Relaxed structures: amorphous SiO2/HfO2 with an oxide layer of 75% Al and 25% Mg

Each slab has the added oxide between SiO2 below and HfO2 above. Learned potentials melted, quenched and relaxed it. DFT then relaxed only its middle, for up to 12 steps.

A slab (Al6Hf24Mg2O107Si24), relaxed in r2SCAN:
163
Lattice="10.5 0 0 0 10.5 0 0 0 28" pbc="T T F"
O 4.413 2.258 5.137
O 3.94 5.146 5.187
O 2.058 3.404 5.326
O 4.41 7.723 5.441
O 5.436 10.142 5.528
O 2.868 0.084 5.598
O 1.858 6.798 5.596
O 9.622 7.086 5.645
Si 3.628 3.621 5.671
O 0.536 1.276 5.835
O 7.02 7.79 5.803
Si 4.308 0.776 5.886
Si 3.434 6.524 5.923
O 0.703 9.109 6.015
Si 5.616 8.594 6.092
O 10.113 3.799 6.167
Si 0.883 2.815 6.255
O 7.891 5.193 6.276
Si 0.564 7.515 6.273
Si 1.424 10.497 6.334
Si 8.194 6.815 6.397
Si 8.693 3.921 6.94
O 8.135 2.381 6.988
O 3.928 3.719 7.26
O 4.317 1.161 7.477
O 3.536 6.479 7.533
O 5.439 8.671 7.709
O 1.507 2.741 7.771
O 0.491 7.145 7.869
O 1.609 0.13 7.956
O 6.822 0.281 8.005
O 8.406 7.182 7.977
Si 4.563 2.6 8.214
Si 7.302 1.797 8.272
O 6.127 2.892 8.312
O 8.848 4.271 8.501
O 10.103 1.423 8.832
Si 1.221 1.483 8.758
Si 9.74 7.282 8.916
Si 6.03 9.64 8.859
Si 3.478 6.41 9.119
O 4.51 10.19 9.551
O 2.214 5.574 9.744
O 3.363 7.894 9.679
O 9.905 8.685 9.702
O 4.144 2.708 9.789
O 4.825 5.785 9.805
O 7.839 1.843 9.889
Si 9.099 4.619 10.037
O 9.855 6.053 9.973
O 1.857 1.71 10.196
O 6.749 9.123 10.162
Si 9.474 1.723 10.275
Si 3.368 9.335 10.347
O 1.761 9.689 10.417
O 9.849 3.264 10.699
O 7.701 4.759 10.762
Si 0.224 9.469 10.877
Si 3.072 2.433 11.003
O 9.918 0.417 11.129
Mg 6.755 3.116 11.212
Si 2.179 5.32 11.357
Si 4.926 5.805 11.441
O 2.409 3.754 11.627
Mg 5.91 8.902 11.932
O 3.846 9.343 11.923
O 5.505 4.4 12.004
O 3.433 6.119 11.998
O 0.864 5.831 12.117
O 5.953 6.88 12.099
O 3.716 1.562 12.2
O 0.175 8.452 12.166
O 8.816 6.583 12.525
Si 10.338 6.953 12.698
Hf 7.297 5.386 12.836
O 1.351 0.105 13.029
Al 3.046 0.081 12.972
O 7.881 3.366 12.971
O 8.778 9.936 13.36
O 6.105 10.122 13.562
Al 10.445 10.209 13.897
O 0.171 6.83 14.298
Si 7.542 10.242 14.322
O 10.398 4.062 14.473
Hf 8.949 2.821 14.601
O 3.619 0.209 14.676
O 7.326 1.371 14.745
Hf 5.303 1.499 14.798
O 2.62 4.821 14.789
O 7.064 5.547 14.752
O 5.366 3.471 14.906
Al 0.975 5.323 14.873
O 10.018 1.128 14.988
O 0.234 9.148 15.322
O 7.718 9.503 15.751
Hf 3.872 4.194 16.04
Al 10.219 7.53 15.989
O 4.028 2.14 16.441
O 8.476 3.582 16.418
O 0.92 6.18 16.499
O 5.51 0.446 16.643
Hf 7.139 5.14 16.625
O 8.658 6.575 16.556
Hf 3.359 0.045 16.699
Hf 10.178 0.033 16.79
O 5.055 5.714 16.762
O 1.528 0.853 16.92
O 8.403 0.916 17.231
Al 7.001 10.189 17.272
O 3.863 8.739 17.358
O 9.902 8.651 17.562
O 2.544 3.666 17.73
O 6.608 3.392 18.016
O 6.738 8.618 18.08
Hf 1.315 5.266 18.228
Hf 4.88 7.242 18.182
Hf 5.194 2.016 18.273
Hf 8.736 2.58 18.267
O 0.113 3.463 18.255
Hf 8.454 7.491 18.343
Al 1.503 2.121 18.385
O 6.835 6.132 18.609
O 3.273 1.081 18.69
O 10.351 1.06 18.725
O 3.183 6.173 18.734
O 6.595 0.757 18.805
O 10.085 6.114 18.837
O 1.478 2.168 20.371
O 4.979 2.166 20.369
O 8.479 2.166 20.369
O 1.478 7.418 20.378
O 4.977 7.416 20.373
O 8.483 7.415 20.376
O 1.48 4.893 20.571
O 4.979 4.892 20.569
O 8.482 4.89 20.569
O 1.481 10.141 20.568
O 4.981 10.14 20.566
O 8.484 10.139 20.568
Hf 3.231 0.755 20.854
Hf 6.733 0.753 20.853
Hf 10.232 0.755 20.855
Hf 3.23 6.007 20.861
Hf 6.731 6.004 20.86
Hf 10.231 6.006 20.863
Hf 1.479 3.419 21.957
Hf 4.98 3.416 21.955
Hf 8.481 3.416 21.955
Hf 1.48 8.671 21.961
Hf 4.981 8.669 21.957
Hf 8.483 8.668 21.959
O 3.232 2.124 22.325
O 6.73 2.124 22.323
O 10.228 2.123 22.328
O 3.236 7.375 22.333
O 6.728 7.376 22.328
O 10.228 7.373 22.337
O 3.229 4.565 22.384
O 6.73 4.565 22.383
O 10.23 4.564 22.385
O 3.23 9.817 22.381
O 6.732 9.817 22.38
O 10.233 9.815 22.384

A slab (Al6Hf24Mg2O107Si24), relaxed in r2SCAN:
163
Lattice="10.5 0 0 0 10.5 0 0 0 29" pbc="T T F"
O 0.461 9.756 5.456
O 0.655 1.933 5.561
O 9.621 7.134 5.651
O 3.019 0.403 5.888
O 9.746 4.379 5.955
Si 1.363 0.512 6.065
Si 9.87 8.713 6.149
O 8.379 9.39 6.139
Si 10.28 2.947 6.546
Si 9.252 5.818 6.599
O 5.738 10.232 6.568
Si 4.124 10.233 6.946
O 7.651 5.815 7.004
O 3.642 8.702 7.006
O 8.962 2.128 7.084
O 4.944 6.432 7.082
Si 7.14 9.61 7.196
O 2.16 6.698 7.545
O 0.056 8.493 7.602
O 1.25 0.537 7.681
Si 3.674 7.267 7.717
Si 6.43 6.566 7.797
O 0.745 3.134 7.861
O 6.796 8.162 7.86
O 10.139 5.967 7.955
Si 0.728 7.141 8.197
O 7.773 0.113 8.31
O 4.055 0.388 8.439
Si 8.644 1.46 8.536
Si 0.999 1.764 8.718
O 7.718 2.653 9.082
O 6.143 5.999 9.318
O 3.961 7.389 9.312
O 10.042 1.377 9.456
O 0.709 7.492 9.774
Si 4.781 0.437 9.919
O 2.03 2.109 9.857
O 5.439 1.918 10.135
O 5.889 9.818 10.156
Si 4.886 6.425 10.332
Si 6.933 2.437 10.48
O 8.862 8.845 10.492
Si 9.998 7.758 10.848
O 3.791 5.344 11.049
Al 7.47 9.833 10.956
O 3.57 0.433 11.055
O 7.88 1.167 11.06
O 7.024 3.817 11.24
O 9.375 6.277 11.164
Si 2.61 1.699 11.299
Mg 9.648 1.945 11.62
O 5.794 6.679 11.648
O 3.287 2.959 11.985
O 9.856 3.767 12.117
O 1.266 1.375 12.215
Al 6.574 5.194 12.196
O 0.328 8.237 12.18
Si 3.737 4.449 12.426
Si 9.43 5.249 12.435
O 7.155 9.597 12.631
O 5.266 4.261 13.016
O 7.968 5.478 13.212
O 6.174 1.565 13.303
O 10.339 6.046 13.581
Si 0.585 7.502 13.587
Si 6.538 0.056 13.716
O 9.853 1.018 13.744
Si 0.946 1.45 13.827
O 2.985 4.747 13.841
O 2.099 7.411 14.074
Al 5.529 2.891 14.182
O 5.222 9.821 14.431
O 1.122 2.826 14.594
O 1.733 0.306 14.662
O 10.324 8.321 14.782
O 4.008 2.2 14.871
Mg 8.432 6.603 14.857
O 7.597 0.201 14.961
Si 8.967 0.969 15.156
O 4.618 7.331 15.31
O 7.147 7.953 15.322
O 6.234 3.842 15.446
Hf 2.65 3.656 15.508
Si 5.695 8.534 15.462
Al 0.774 9.563 15.561
O 8.776 2.443 15.66
Hf 2.821 7.134 15.914
Hf 3.663 0.473 16.088
O 9.238 5.155 16.124
O 9.875 0.024 16.233
O 1.491 5.352 16.18
O 2.316 9.098 16.298
O 5.209 9.438 16.77
O 3.871 4.894 16.939
O 2.565 2.02 17.016
Al 9.107 3.45 17.016
Si 0.072 5.574 16.955
Hf 5.932 4.528 17.189
O 4.947 1.417 17.366
O 0.165 7.086 17.466
O 6.665 6.273 17.689
O 10.06 2.053 17.876
O 7.602 3.535 18.016
O 3.357 7.226 17.963
O 7.252 0.57 18.227
O 10.348 4.468 18.151
Hf 9.298 0.105 18.297
Al 5.545 10.42 18.253
O 3.533 10.276 18.61
O 8.501 8.713 18.689
Hf 3.51 2.017 18.896
O 4.993 3.72 18.944
Hf 3.478 5.389 18.971
O 0.362 9.59 18.976
O 2.262 3.804 19.171
Hf 7.039 7.416 19.229
Hf 10.373 7.728 19.33
O 5.639 8.959 19.327
Hf 6.973 2.22 19.367
Hf 0.431 2.886 19.445
Hf 3.691 8.472 19.445
O 1.716 1.433 19.844
O 5.28 1.204 19.86
O 8.847 1.488 19.919
O 5.017 6.509 19.881
O 8.765 6.507 19.908
O 1.824 6.679 19.862
O 0.011 2.57 21.502
O 3.508 2.571 21.499
O 7.01 2.572 21.5
O 0.013 7.822 21.496
O 3.511 7.821 21.497
O 7.013 7.823 21.496
O 0.01 0.043 21.696
O 3.51 0.044 21.692
O 7.012 0.046 21.694
O 0.007 5.294 21.696
O 3.511 5.295 21.695
O 7.008 5.294 21.694
Hf 1.76 1.158 21.984
Hf 5.261 1.159 21.981
Hf 8.762 1.159 21.985
Hf 1.759 6.408 21.98
Hf 5.26 6.41 21.981
Hf 8.758 6.408 21.982
Hf 0.009 3.822 23.086
Hf 3.509 3.822 23.084
Hf 7.007 3.822 23.084
Hf 0.01 9.07 23.083
Hf 3.51 9.072 23.082
Hf 7.011 9.073 23.082
O 1.76 2.526 23.457
O 5.259 2.526 23.454
O 8.761 2.527 23.457
O 1.759 4.968 23.507
O 5.259 4.968 23.509
O 8.756 4.968 23.51
O 1.759 7.776 23.451
O 5.262 7.778 23.452
O 8.76 7.777 23.453
O 1.761 10.217 23.509
O 5.259 10.218 23.506
O 8.759 10.219 23.511

A slab (Al6Hf24Mg2O107Si24), relaxed in r2SCAN:
163
Lattice="10.5 0 0 0 10.5 0 0 0 28" pbc="T T F"
O 3.448 8.718 5.035
O 0.634 7.739 5.19
O 6.03 9.548 5.165
O 8.596 8.468 5.524
O 4.009 0.845 5.632
Si 4.506 9.771 5.747
O 7.993 0.663 5.797
Si 2.166 7.961 5.761
O 9.42 3.087 5.915
Si 7.485 9.611 5.938
O 9.349 5.873 6.007
O 2.666 6.396 5.987
O 3.148 3.468 6.099
Si 9.773 7.464 6.08
O 10.472 0.589 6.181
Si 9.185 1.55 6.475
Si 3.411 1.947 6.694
Si 9.834 4.478 6.72
Si 2.521 4.906 6.695
O 0.948 4.583 6.869
O 1.863 9.152 6.876
Si 1.078 0.036 7.237
O 4.611 9.432 7.344
O 2.069 1.305 7.352
O 7.209 9.273 7.501
O 10.144 7.732 7.656
O 4.399 2.02 7.992
O 8.902 1.745 8.075
O 3.348 5.159 8.053
O 9.188 4.302 8.209
Si 5.838 8.989 8.299
O 0.243 10.16 8.577
O 5.655 7.423 8.687
Si 10.008 8.741 8.938
Si 9.144 2.962 9.126
Si 3.906 1.968 9.555
Si 3.806 4.889 9.574
O 8.521 9.088 9.572
O 5.436 5.063 9.661
O 5.865 9.838 9.697
Si 6.137 6.506 9.946
O 7.833 3.012 10.039
O 3.272 3.398 9.951
O 3 0.699 10.132
O 10.395 2.779 10.178
O 7.733 6.6 10.187
O 10.292 7.73 10.227
O 5.308 1.831 10.318
O 3.16 5.97 10.6
Si 8.679 7.864 10.669
O 3.209 8.571 10.82
Si 5.871 0.43 10.869
O 5.43 7.138 11.271
Si 3.165 10.094 11.347
Si 7.572 2.538 11.544
Si 3.82 7.185 11.458
O 7.198 0.936 11.627
O 10.281 4.938 11.635
Si 10.394 3.347 11.734
O 4.71 10.443 11.959
O 6.519 3.595 12.104
O 8.385 8.241 12.178
O 8.96 2.735 12.409
O 2.289 10.239 12.69
O 0.908 2.873 12.903
O 0.662 7.623 12.877
O 9.762 0.277 12.976
O 4.056 4.018 13.007
Al 10.391 6 12.969
O 3.579 7.09 13.049
Si 5.57 3.69 13.403
Mg 4.104 0.791 13.73
O 8.787 6.079 13.744
Hf 0.468 9.562 13.725
Al 2.05 7.059 13.818
Al 8.199 7.773 13.826
O 1.306 5.492 13.959
O 5.6 2.207 14.055
Hf 2.429 3.774 14.264
Hf 9.677 1.747 14.401
O 6.337 4.788 14.375
O 6.553 7.84 14.485
O 2.939 1.86 14.791
Al 8.024 4.995 14.924
O 5.386 10.373 14.922
O 9.427 8.388 14.95
O 0.647 0.47 15.106
O 8.039 1.031 15.088
O 1.984 8.249 15.105
O 9.06 3.632 15.153
Mg 5.093 6.111 15.259
Al 6.381 1.357 15.388
Si 5.841 8.924 15.465
O 3.712 4.701 15.576
O 4.447 8.094 15.844
O 1.2 3.429 15.878
Si 2.95 8.517 16.384
Hf 1.903 1.601 16.489
O 8.322 5.839 16.465
O 6.728 9.214 16.736
O 6.061 2.285 16.846
Hf 9.605 7.488 16.858
O 10.237 1.885 17.024
O 5.77 5.587 17.015
O 0.371 5.933 16.951
O 2.674 10.005 17.003
Hf 9.963 3.982 17.107
Hf 4.446 3.903 17.371
O 10.396 9.332 17.367
O 3.28 2.32 17.604
O 2.558 7.624 17.664
Al 9.838 0.446 17.907
O 8.254 3.793 18.219
Hf 7.031 5.798 18.446
O 8.301 7.572 18.358
O 8.236 0.471 18.489
O 3.342 5.02 18.463
Hf 1.627 5.78 18.648
Hf 6.984 2.171 18.652
Hf 1.515 9.2 18.7
Hf 6.906 9.229 18.716
O 0.452 4.188 18.912
O 0.622 0.446 19.115
O 5.811 0.435 19.129
O 5.81 3.913 19.06
O 5.878 7.502 19.113
O 0.532 7.525 19.163
O 6.992 2.244 20.771
O 1.742 2.254 20.77
O 1.744 5.743 20.765
O 6.993 5.747 20.768
O 1.744 9.246 20.769
O 6.995 9.24 20.77
O 4.467 2.244 20.964
O 9.715 2.249 20.961
O 4.469 5.744 20.961
O 9.718 5.746 20.958
O 4.468 9.243 20.961
O 9.72 9.249 20.963
Hf 0.335 7.495 21.249
Hf 0.332 0.499 21.254
Hf 5.583 0.493 21.255
Hf 0.335 3.998 21.251
Hf 5.583 3.995 21.253
Hf 5.587 7.493 21.254
Hf 2.999 5.743 22.349
Hf 2.998 2.245 22.352
Hf 8.249 2.246 22.354
Hf 8.252 5.744 22.351
Hf 3 9.242 22.352
Hf 8.25 9.244 22.353
O 1.706 0.501 22.723
O 6.955 0.495 22.724
O 1.707 4.001 22.727
O 6.958 3.998 22.724
O 1.708 7.495 22.721
O 6.959 7.495 22.727
O 4.146 0.492 22.777
O 9.396 0.497 22.779
O 4.149 3.994 22.777
O 9.399 3.996 22.777
O 4.148 7.493 22.778
O 9.4 7.494 22.774

A slab (Al6Hf24Mg2O107Si24), relaxed in r2SCAN:
163
Lattice="10.5 0 0 0 10.5 0 0 0 28" pbc="T T F"
O 6.463 9.793 5.103
O 0.962 0.732 5.157
O 8.982 10.395 5.164
O 8.366 7.775 5.341
O 3.79 0.089 5.385
O 9.45 2.54 5.405
O 7.145 3.904 5.484
O 9.337 5.275 5.714
Si 7.912 9.303 5.682
Si 9.97 1.032 5.764
O 4.889 5.607 5.787
O 4.597 8.189 5.831
Si 5.062 9.721 5.941
Si 2.286 0.317 6.021
O 4.737 3.018 6.027
Si 8.681 3.822 6.052
Si 5.747 4.28 6.219
Si 9.066 6.73 6.396
Si 4.341 6.861 6.692
O 0.046 7.358 6.726
O 1.889 9.407 6.732
O 2.49 1.681 6.894
O 2.732 6.909 7.037
Si 3.699 2.698 7.217
Si 1.471 7.931 7.29
O 7.829 9.237 7.316
O 9.979 0.842 7.38
O 5.452 10.163 7.48
O 8.748 3.639 7.672
O 8.011 6.479 7.655
O 3.157 4.156 7.757
O 6.177 4.528 7.77
O 5.326 6.929 8.002
O 4.516 2.015 8.436
O 0.675 4.201 8.396
Si 6.609 5.971 8.376
Si 6.807 9.943 8.37
O 7.646 0.824 8.7
Si 9.267 0.837 8.83
O 1.179 8.072 8.847
Si 9.731 3.706 8.934
Si 2.133 3.974 9.061
O 9.742 9.952 9.516
O 9.703 2.22 9.596
O 2.384 2.461 9.672
O 6.391 9.407 9.822
Si 3.881 1.84 9.925
O 9.352 4.886 9.98
O 6.729 5.942 9.979
Si 0.256 8.771 9.959
O 4.167 0.308 10.382
O 2.224 4.948 10.376
O 9.823 7.541 10.546
O 1.372 9.412 10.899
Si 5.541 10.16 11.015
O 4.519 2.768 11.126
Si 9.609 6.049 11.069
O 6.877 3.724 11.445
Si 6.844 5.342 11.472
O 6.339 0.977 11.652
Si 1.695 4.752 11.925
Si 5.901 2.511 11.989
O 0.285 5.618 12.115
O 8.298 5.87 12.063
O 5.305 8.999 12.067
O 1.298 3.246 12.233
O 5.716 5.98 12.473
Si 1.22 9.722 12.478
O 10.153 10.114 12.669
O 2.141 0.472 12.932
O 2.73 5.488 12.966
Al 5.467 7.655 13.101
O 1.566 8.345 13.212
Al 1.628 2.046 13.436
O 5.683 2.883 13.552
Mg 4.461 4.556 13.693
Mg 9.367 5.187 13.902
Al 2.341 7.016 13.906
O 4.008 7.552 14.134
Al 9.602 0.146 14.179
O 2.924 2.898 14.325
O 7.935 0.227 14.585
O 0.253 1.526 14.605
O 8.401 3.567 14.634
O 9.158 6.977 14.59
O 6.302 8.204 14.573
O 0.339 4.404 15.025
O 5.684 4.952 15.293
O 10.285 9.368 15.366
Al 6.95 9.627 15.447
Hf 6.648 3.099 15.542
O 1.777 6.73 15.501
Al 4.759 8.322 15.537
Si 9.363 8.02 15.726
Hf 9.837 2.862 15.976
Hf 3.15 2.63 16.194
O 5.323 9.856 16.197
O 5.056 2.007 16.302
O 8.057 8.698 16.54
Hf 0.706 5.61 16.646
O 2.763 0.695 16.71
O 8.067 2.057 16.695
Hf 1.062 10.21 16.783
O 4.325 7.399 16.937
O 3.789 4.417 16.959
O 9.438 4.527 17.126
O 9.983 7.305 17.064
Hf 5.409 5.611 17.204
O 10.307 1.05 17.331
O 1.489 3.469 17.279
O 6.569 3.973 17.546
Hf 4.758 0.619 17.947
O 1.607 8.854 17.998
O 7.041 6.43 18.171
O 6.621 0.471 18.336
O 1.793 6.005 18.355
Hf 8.517 0.919 18.473
Hf 8.527 7.72 18.541
Hf 8.191 4.466 18.622
Hf 3.089 7.725 18.598
Hf 2.8 4.248 18.703
O 3.953 2.439 18.876
O 4.174 9.445 19.004
O 9.241 9.561 19.04
O 4.242 5.869 19.076
O 9.11 2.69 19.155
O 9.402 6.055 19.192
O 2.906 0.789 20.747
O 8.159 0.795 20.733
O 8.159 4.291 20.733
O 2.909 7.777 20.746
O 8.161 7.789 20.73
O 2.906 4.279 20.754
O 0.184 0.791 20.942
O 5.429 0.791 20.93
O 0.184 4.289 20.945
O 5.431 4.289 20.936
O 0.187 7.791 20.937
O 5.433 7.787 20.927
Hf 4.311 2.539 21.232
Hf 9.568 2.541 21.225
Hf 4.314 6.037 21.232
Hf 9.57 6.041 21.221
Hf 4.316 9.537 21.224
Hf 9.571 9.541 21.222
Hf 1.651 0.787 22.333
Hf 6.9 0.791 22.315
Hf 1.649 4.286 22.338
Hf 6.903 4.291 22.318
Hf 1.651 7.786 22.331
Hf 6.902 7.79 22.313
O 2.942 2.531 22.711
O 8.19 2.545 22.69
O 2.942 6.035 22.706
O 8.191 6.045 22.685
O 2.943 9.532 22.695
O 5.751 9.541 22.745
O 8.19 9.541 22.683
O 0.499 2.538 22.762
O 5.751 2.541 22.752
O 0.499 6.041 22.758
O 5.752 6.044 22.752
O 0.5 9.539 22.759

A slab (Al6Hf24Mg2O107Si24), relaxed in r2SCAN:
163
Lattice="10.5 0 0 0 10.5 0 0 0 29" pbc="T T F"
O 3.967 4.629 5.459
O 3.258 1.998 5.694
O 1.226 3.705 5.75
O 4.621 7.228 5.792
Si 2.859 3.557 6.054
O 6.643 5.344 6.122
Si 5.016 5.669 6.206
O 9.648 1.973 6.522
O 9.304 4.615 6.502
O 6.356 9.007 6.456
O 3.869 9.921 6.511
O 8.404 7.239 6.56
Si 10.417 3.417 6.732
Si 4.815 8.59 6.726
O 8.76 9.915 6.683
Si 3.644 0.997 6.941
Si 8.084 5.656 6.887
Si 7.81 8.662 7.088
Si 8.967 0.831 7.471
O 5.014 1.647 7.529
O 2.965 3.715 7.665
O 4.716 5.544 7.784
O 7.546 1.38 8.029
O 2.458 1.23 8.083
O 0.539 3.223 8.251
O 4.599 8.04 8.255
O 2.336 6.853 8.439
O 8.011 5.58 8.515
Si 2.073 2.758 8.617
Si 6.07 1.26 8.676
Si 3.93 6.607 8.681
O 7.625 8.585 8.721
O 9.85 0.458 8.765
O 5.637 10.237 9.045
O 10.43 6.488 9.239
O 0.984 8.976 9.331
Si 1.256 7.4 9.514
Si 8.974 5.946 9.788
Si 6.655 9.271 9.856
Si 10.491 10.062 9.934
O 6.035 2.169 10.023
O 2.678 2.769 10.14
O 4.116 6.023 10.149
O 8.918 4.536 10.672
O 5.97 8.075 10.716
O 8.268 6.91 10.905
O 9.527 9.178 10.947
O 1.856 7.258 10.976
O 7.184 10.292 10.977
O 0.632 0.375 11.219
Al 6.308 1.181 11.477
Si 3.441 2.647 11.581
Si 4.485 5.579 11.618
O 4.481 3.929 11.711
Mg 6.983 3.949 11.694
Si 6.909 7.211 11.708
O 6.124 5.75 11.801
O 4.506 1.282 12.046
Si 9.602 4.472 12.215
O 0.09 5.716 12.308
Si 10.202 9.924 12.255
O 10.047 2.959 12.42
O 7.258 2.199 12.487
O 2.364 2.686 12.713
O 3.756 6.456 12.727
Hf 1.571 6.891 12.857
O 9.183 0.208 13.174
Al 8.866 1.896 13.189
O 8.251 4.635 13.182
O 6.998 7.848 13.182
O 0.587 8.881 13.162
O 3.15 9.755 13.36
Si 4.287 0.344 13.544
O 5.741 10.121 13.732
O 2.085 5.3 14.057
Al 2.225 2.136 14.322
Si 6.35 8.722 14.417
Al 1.77 9.599 14.427
O 1.06 0.806 14.553
O 3.806 1.42 14.64
Mg 3.97 6.21 14.715
O 1.961 7.711 14.785
O 9.02 2.441 14.872
Al 8.598 4.199 14.905
O 10.082 5.088 15.059
O 5.189 7.858 15.214
Si 1.136 4.854 15.261
O 1.554 3.274 15.528
O 4.698 4.692 15.577
O 7.463 9.017 15.556
Hf 10.362 1.439 16.182
O 7.538 4.297 16.254
O 2.05 9.648 16.258
O 1.612 5.616 16.62
Hf 1.633 7.752 16.741
O 4.657 10.175 16.703
O 9.361 -0.001 17.02
Al 3.105 0.495 17.08
Hf 5.187 3.701 17.099
O 1.5 1.389 17.278
O 3.693 2.283 17.331
Hf 5.223 8.476 17.27
Hf 8.412 8.81 17.334
O 10.148 3.123 17.409
O 6.675 2.162 17.533
O 6.947 7.281 17.48
O 3.456 7.446 17.536
O 10.21 7.646 17.465
Hf 1.898 3.393 17.838
Hf 8.254 3.554 17.985
O 3.667 4.584 18.253
O 6.879 9.711 18.385
O 6.339 4.567 18.616
O 3.244 10.483 18.837
O 8.799 5.176 19.022
Hf 6.734 1.058 19.134
O 1.332 5.015 19.159
Hf 3.193 6.228 19.233
Hf 6.976 6.318 19.215
Hf 10.36 6.432 19.233
O 8.288 2.213 19.596
O 2.132 2.367 19.649
O 5.085 7.252 19.568
O 1.612 7.53 19.605
Si 3.382 1.313 19.655
O 4.925 1.932 19.724
O 8.622 7.646 19.658
O 3.341 1.077 21.335
O 6.838 1.079 21.334
O 10.336 1.077 21.331
O 3.34 6.327 21.334
O 6.834 6.328 21.336
O 10.339 6.326 21.331
O 3.342 3.604 21.527
O 6.835 3.605 21.528
O 10.34 3.602 21.526
O 3.341 8.854 21.527
O 6.837 8.856 21.526
O 10.339 8.854 21.526
Hf 1.591 2.488 21.814
Hf 5.088 2.487 21.818
Hf 8.588 2.488 21.816
Hf 1.589 7.739 21.813
Hf 5.089 7.737 21.817
Hf 8.588 7.739 21.815
Hf 3.341 5.074 22.918
Hf 6.838 5.073 22.919
Hf 10.34 5.074 22.915
Hf 3.341 10.323 22.918
Hf 6.839 10.325 22.918
Hf 10.34 10.327 22.915
O 1.585 1.119 23.288
O 5.093 1.118 23.294
O 8.591 1.118 23.29
O 1.592 3.926 23.341
O 5.087 3.923 23.349
O 8.588 3.924 23.341
O 1.586 6.368 23.284
O 5.089 6.367 23.292
O 8.591 6.365 23.285
O 1.591 9.178 23.339
O 5.09 9.175 23.345
O 8.588 9.176 23.341

A slab (Al6Hf24Mg2O107Si24), relaxed in r2SCAN:
163
Lattice="10.5 0 0 0 10.5 0 0 0 29" pbc="T T F"
O 2.502 4.258 5.37
O 5.231 5.897 5.592
O 10.445 3.09 5.788
Si 3.899 4.96 6.019
O 7.493 2.953 6.213
O 7.966 6.501 6.248
O 4.702 3.563 6.347
Si 1.437 3.488 6.383
Si 9.06 3.06 6.728
Si 6.396 6.218 6.736
O 0.376 6.528 6.761
O 2.119 2.193 7.047
O 3.147 6.063 6.992
Si 6.14 3.351 7.096
Si 9.309 6.097 7.131
O 9.16 4.525 7.373
O 5.918 7.503 7.591
O 1.319 4.409 7.743
O 6.425 4.864 7.673
Si 1.668 5.991 7.682
O 9.197 1.808 7.762
O 5.834 2.175 8.166
O 5.696 10.062 8.33
O 3.481 0.656 8.412
Si 2.323 1.757 8.599
O 9.209 6.753 8.58
Si 5.029 0.92 8.83
Si 6.169 8.598 8.751
O 7.749 8.847 8.942
O 0.892 1.212 9.121
Si 9.854 1.72 9.244
O 1.892 6.64 9.162
Si 8.775 7.839 9.713
O 2.91 2.765 9.772
O 9.585 3.158 9.845
O 10.323 8.163 10.147
O 5.614 8.144 10.156
Si 0.723 6.792 10.304
O 9.307 0.654 10.409
O 5.031 1.387 10.392
O 10.467 5.412 10.431
Si 3.782 2.203 11.064
Si 9.807 4.122 11.126
O 7.979 7.544 11.114
O 3.467 8.325 11.285
Si 4.873 7.54 11.429
O 7.12 0.048 11.572
O 5.087 6.016 11.688
O 2.923 1.026 11.773
O 8.445 4.452 11.835
O 1.362 6.947 11.769
Si 8.637 0.477 11.883
Mg 6.683 4.982 11.994
Al 7.22 8.853 12.022
O 0.398 3.359 12.097
O 4.19 3.286 12.187
Si 2.226 8.15 12.272
O 1.504 9.53 12.597
O 5.603 8.395 12.729
O 9.22 1.542 12.933
O 8.706 9.482 12.952
Si 2.321 0.361 13.081
Si 0.049 2.437 13.39
O 1.249 1.369 13.73
O 2.963 7.571 13.65
O 6.355 4.28 13.76
Hf 4.304 3.865 14.142
O 3.556 10.246 14.065
O 0.569 6.077 14.193
Al 4.44 8.643 14.17
Si 8.8 9.281 14.624
O 10.312 3.348 14.67
O 2.984 5.188 14.736
Si 2.042 6.479 14.68
O 3.728 2.287 14.998
O 10.328 9.224 14.978
O 7.958 7.981 15.053
Al 10.098 4.997 15.179
O 8.051 0.054 15.343
Si 6.94 4.066 15.274
O 7.087 2.45 15.391
O 5.2 8.03 15.534
O 8.329 4.836 15.682
Al 3.625 0.763 15.822
O 2.013 7.435 15.946
O 5.44 0.343 16.043
Si 6.951 1.004 16.041
O 5.53 4.519 15.991
Al 1.071 8.872 16.074
O 2.145 10.279 16.22
Al 6.723 7.783 16.288
O 0.076 5.604 16.815
O 6.895 6.45 17.495
O 7.229 1.046 17.666
O 3.641 1.075 17.726
O 0.434 8.8 17.728
O 6.94 8.956 17.69
O 3.51 3.756 17.802
O 7.152 3.844 17.934
O 3.572 6.192 17.894
O 0.09 3.634 18.043
Hf 8.913 4.908 17.965
Hf 5.282 5.06 18.034
O 0.107 0.803 18.092
Hf 1.832 4.961 18.076
O 3.694 9.065 18.13
Hf 5.333 10.307 18.242
Hf 1.901 10.405 18.305
Mg 8.851 10.445 18.361
O 8.97 6.565 19.118
O 1.6 6.526 19.343
Hf 7.101 7.695 19.34
Hf 3.635 2.512 19.375
Hf 7.159 2.491 19.434
Hf 3.551 7.564 19.388
Hf 0.06 7.841 19.434
Hf 0.061 2.287 19.482
O 5.409 1.333 19.555
O 5.402 6.574 19.562
O 1.971 1.36 19.718
O 8.757 1.357 19.75
O 1.947 3.908 19.841
O 5.311 3.877 19.79
O 8.842 9.037 19.803
O 8.838 3.905 19.851
O 1.816 9.059 19.907
O 5.561 9.117 19.884
O 0.122 2.71 21.521
O 3.62 2.71 21.522
O 7.122 2.712 21.521
O 0.123 7.96 21.523
O 3.621 7.96 21.524
O 7.125 7.961 21.524
O 0.128 5.237 21.718
O 3.626 5.236 21.718
O 7.127 5.239 21.715
O 0.126 10.486 21.717
O 3.626 10.486 21.718
O 7.126 10.487 21.715
Hf 1.876 4.122 22.008
Hf 5.377 4.123 22.005
Hf 8.877 4.124 22.005
Hf 1.875 9.372 22.009
Hf 5.376 9.374 22.007
Hf 8.876 9.373 22.008
Hf 0.126 1.459 23.105
Hf 3.627 1.459 23.106
Hf 7.127 1.459 23.104
Hf 0.128 6.708 23.108
Hf 3.628 6.707 23.108
Hf 7.128 6.708 23.107
O 1.877 0.31 23.532
O 5.378 0.312 23.531
O 8.876 0.311 23.531
O 1.872 2.752 23.48
O 5.373 2.753 23.477
O 8.873 2.753 23.477
O 1.879 5.56 23.533
O 5.379 5.561 23.531
O 8.877 5.562 23.531
O 1.873 8.002 23.483
O 5.374 8.003 23.479
O 8.876 8.003 23.481
